Relaxed surfaces of Nb3GaC (Cmcm)

Miller indices refer to the conventional cell with roughly a = 3.3 Å, b = 10.8 Å, c = 8.5 Å. A slab's termination, or an adsorbate's site, needn't be the most stable one. Unless it was free, the lattice is the bulk crystal's, which may come from another functional.

A (130) slab (10 C, 10 Ga and 30 Nb atoms), relaxed in r2SCAN:
50
Lattice="7.2878 0 0 0 8.4246 0 0 0 25.5938" pbc="T T F"
Ga 2.048 6.318 7.248
Nb 4.711 6.318 7.84
C 5.056 0.055 7.91
C 5.056 4.157 7.91
Nb 7.151 4.687 7.87
Nb 7.151 7.95 7.87
Ga 0.832 2.106 8.074
Nb 2.971 0.411 8.239
Nb 2.971 3.801 8.239
Nb 5.49 2.106 8.465
Ga 7.007 6.318 9.893
Nb 2.379 6.318 9.975
Nb 4.94 4.615 10.209
Nb 4.94 8.022 10.209
C 2.782 0.007 10.356
C 2.782 4.205 10.356
Nb 0.636 0.455 10.542
Nb 0.636 3.757 10.542
Nb 3.22 2.106 10.706
Ga 5.869 2.106 11.028
Ga 4.828 6.318 12.275
Nb 2.714 4.634 12.511
Nb 0.193 6.318 12.471
Nb 2.714 8.003 12.511
C 0.591 0 12.797
C 0.591 4.212 12.797
Nb 5.756 0.421 13.083
Nb 0.989 2.106 13.123
Nb 5.756 3.791 13.083
Ga 3.642 2.106 13.319
Ga 2.601 6.318 14.566
Nb 5.25 6.318 14.888
Nb 0.546 4.667 15.051
Nb 0.546 7.969 15.051
C 5.688 4.22 15.238
C 5.688 8.417 15.238
Nb 3.53 0.403 15.385
Nb 3.53 3.81 15.385
Nb 6.091 2.106 15.619
Ga 1.463 2.106 15.701
Nb 2.98 6.318 17.129
Nb 5.498 4.623 17.355
Nb 5.498 8.013 17.355
Ga 0.35 6.318 17.519
Nb 1.319 0.475 17.723
Nb 1.319 3.737 17.723
C 3.414 4.268 17.684
C 3.414 8.369 17.684
Nb 3.759 2.106 17.754
Ga 6.422 2.106 18.345

A (010) slab (6 C, 6 Ga and 18 Nb atoms), relaxed in r2SCAN:
30
Lattice="3.2933 0 0 0 8.4246 0 0 0 30.9754" pbc="T T F"
Ga 0 6.318 7.398
Nb 1.647 4.653 8.774
Nb 1.647 7.984 8.774
Nb 0 2.106 9.691
C 0 4.221 10.095
C 0 8.416 10.095
Nb 0 6.318 10.659
Nb 1.647 0.411 11.513
Nb 1.647 3.801 11.513
Ga 0 2.106 12.831
Ga 1.647 6.318 12.76
Nb 0 4.653 14.095
Nb 0 7.984 14.095
Nb 1.647 2.106 14.926
C 1.647 0 15.488
C 1.647 4.212 15.488
Nb 1.647 6.318 16.05
Nb 0 0.44 16.88
Nb 0 3.772 16.88
Ga 0 6.318 18.145
Ga 1.647 2.106 18.216
Nb 1.647 4.624 19.463
Nb 1.647 8.013 19.463
Nb 0 2.106 20.316
C 0 0.009 20.88
C 0 4.204 20.88
Nb 0 6.318 21.284
Nb 1.647 0.44 22.202
Nb 1.647 3.772 22.202
Ga 0 2.106 23.577

A (001) slab (4 C, 4 Ga and 12 Nb atoms), relaxed in r2SCAN with the first 10 atoms held:
20
Lattice="3.2933 0 0 1.6466 5.3582 0 0 0 29.9572" pbc="T T F"
Nb 1.647 1.41 11.602
C 0 0 12.036
Nb 3.293 3.948 12.471
Nb 3.293 0.538 14.143
Ga 1.647 2.619 14.143
Nb 3.293 3.948 15.815
C 0 0 16.249
Nb 1.647 1.41 16.683
Ga 3.293 2.74 18.355
Nb 1.647 4.82 18.355
Nb 3.293 3.971 7.54
C 3.293 0.018 7.671
Nb 1.647 1.382 8.274
Ga 3.293 2.724 9.94
Nb 1.647 4.85 9.912
Nb 1.647 1.412 20.008
C 1.647 5.342 20.431
Nb 3.293 3.878 20.922
Nb 3.293 0.579 22.395
Ga 1.647 2.662 22.747

A (011) slab (8 C, 8 Ga and 24 Nb atoms), relaxed in r2SCAN:
40
Lattice="3.2933 0 0 0 13.6313 0 0 0 27.3613" pbc="T T F"
Nb 0 12.518 7.415
Nb 1.647 10.356 7.491
Ga 1.647 0.681 8.531
Nb 0 2.855 8.482
C 1.647 4.271 8.607
Ga 1.647 7.73 8.613
C 0 10.968 8.78
Nb 0 5.593 9.227
Nb 1.647 11.854 9.975
Nb 0 9.276 10.05
Nb 1.647 3.371 10.732
Nb 0 0.759 10.768
Nb 1.647 7.053 11.446
C 1.647 1.618 11.968
Ga 0 5.012 12.018
C 0 8.413 12.03
Ga 0 11.892 12.103
Nb 1.647 9.799 12.565
Nb 0 2.45 13.215
Nb 1.647 13.562 13.361
Nb 0 7.499 14
Nb 1.647 4.98 14.146
Nb 0 11.263 14.796
Ga 1.647 2.419 15.343
Ga 1.647 9.169 15.258
C 1.647 12.648 15.331
C 0 5.813 15.393
Nb 0 0.377 15.916
Nb 0 4.06 16.629
Nb 1.647 6.671 16.594
Nb 1.647 11.786 17.311
Nb 0 9.208 17.386
Nb 1.647 1.837 18.135
C 1.647 10.093 18.582
Ga 0 13.332 18.748
C 0 3.159 18.754
Ga 0 6.75 18.83
Nb 1.647 4.576 18.88
Nb 1.647 8.544 19.946
Nb 0 10.706 19.871
